Relaxed structures: P63/mmc Ti(0001) on Fm-3m Cu(110)

5 cells of Ti(0001) on 4 of Cu(110), with [1-100] along [1-10]; the film is strained by −0.5% and −2.5% in the plane and +0.9% along its normal. The learned potential PET-MAD placed the film on the substrate, for up to three pairs of terminations. DFT then relaxed up to 6 Å on each side of the interface, with the rest of the substrate held and the rest of the film rigid, and the same atoms of each slab alone.

The interface (Cu40Ti25), relaxed in r2SCAN+rVV10:
65
Lattice="-5.0479 0 0 -2.5239 -7.1388 0 0 0 35.84" pbc="T T F"
Cu -6.306 -5.356 6.797
Cu -3.782 -5.356 6.797
Cu -3.782 -1.787 6.797
Cu -1.258 -1.787 6.797
Cu -5.044 -3.571 7.932
Cu -2.52 -3.571 7.932
Cu -5.044 -0.002 7.932
Cu -2.52 -0.002 7.932
Cu -6.305 -5.354 9.229
Cu -3.781 -5.354 9.229
Cu -3.781 -1.784 9.229
Cu -1.257 -1.784 9.229
Cu -5.046 -3.57 10.464
Cu -2.523 -3.57 10.464
Cu -5.046 0 10.464
Cu -2.523 0 10.464
Cu -6.31 -5.354 11.703
Cu -3.786 -5.354 11.703
Cu -3.786 -1.785 11.703
Cu -1.262 -1.785 11.703
Cu -5.053 -7.136 12.975
Cu -5.05 -3.569 12.974
Cu -2.527 -3.568 12.971
Cu 0 -0.002 12.974
Cu -3.789 -5.36 14.248
Cu -6.318 -5.344 14.234
Cu -3.791 -1.791 14.233
Cu -1.27 -1.778 14.249
Cu -5.064 -7.13 15.476
Cu -5.056 -3.572 15.478
Cu -2.533 -3.569 15.477
Cu -0.001 -0.001 15.477
Cu -3.793 -5.36 16.8
Cu -6.325 -5.348 16.78
Cu -3.796 -1.789 16.771
Cu -1.27 -1.777 16.788
Cu -5.062 -3.571 17.956
Cu -2.536 -3.555 17.953
Cu -2.54 -0.004 17.953
Cu -0.01 -0.005 17.963
Ti -6.296 -5.663 19.748
Ti -3.774 -1.523 19.749
Ti -3.787 -4.389 19.999
Ti -1.272 -2.83 20.033
Ti -1.303 -0.038 20.145
Ti -4.611 -0.039 22.141
Ti -4.76 -5.703 22.247
Ti -2.166 -4.378 22.194
Ti -4.669 -2.844 22.189
Ti -2.232 -1.501 22.259
Ti -6.335 -5.753 24.572
Ti -3.812 -4.325 24.572
Ti -1.288 -2.898 24.572
Ti -3.811 -1.47 24.572
Ti -1.288 -0.042 24.572
Ti -4.705 -5.755 26.955
Ti -2.181 -4.327 26.955
Ti -4.705 -2.899 26.955
Ti -2.181 -1.471 26.955
Ti -4.705 -0.043 26.955
Ti -6.36 -5.76 29.144
Ti -3.836 -4.332 29.144
Ti -1.312 -2.905 29.144
Ti -3.836 -1.477 29.144
Ti -1.312 -0.049 29.144

The strained slab of P63/mmc Ti(0001) alone (Ti25), relaxed in r2SCAN+rVV10:
25
Lattice="-5.0479 0 0 -2.5239 -7.1388 0 0 0 22.4" pbc="T T F"
Ti -6.367 -5.744 6.632
Ti -3.844 -4.317 6.636
Ti -1.32 -2.889 6.637
Ti -3.843 -1.461 6.631
Ti -1.32 -0.033 6.638
Ti -4.712 -5.734 8.816
Ti -2.186 -4.31 8.815
Ti -4.709 -2.878 8.814
Ti -2.188 -1.452 8.816
Ti -4.709 -0.024 8.813
Ti -6.337 -5.744 11.201
Ti -3.813 -4.316 11.201
Ti -1.29 -2.888 11.201
Ti -3.813 -1.46 11.201
Ti -1.29 -0.032 11.201
Ti -4.707 -5.745 13.584
Ti -2.183 -4.317 13.584
Ti -4.707 -2.889 13.584
Ti -2.183 -1.461 13.584
Ti -4.707 -0.034 13.584
Ti -6.362 -5.75 15.772
Ti -3.838 -4.323 15.772
Ti -1.314 -2.895 15.772
Ti -3.838 -1.467 15.772
Ti -1.314 -0.039 15.772
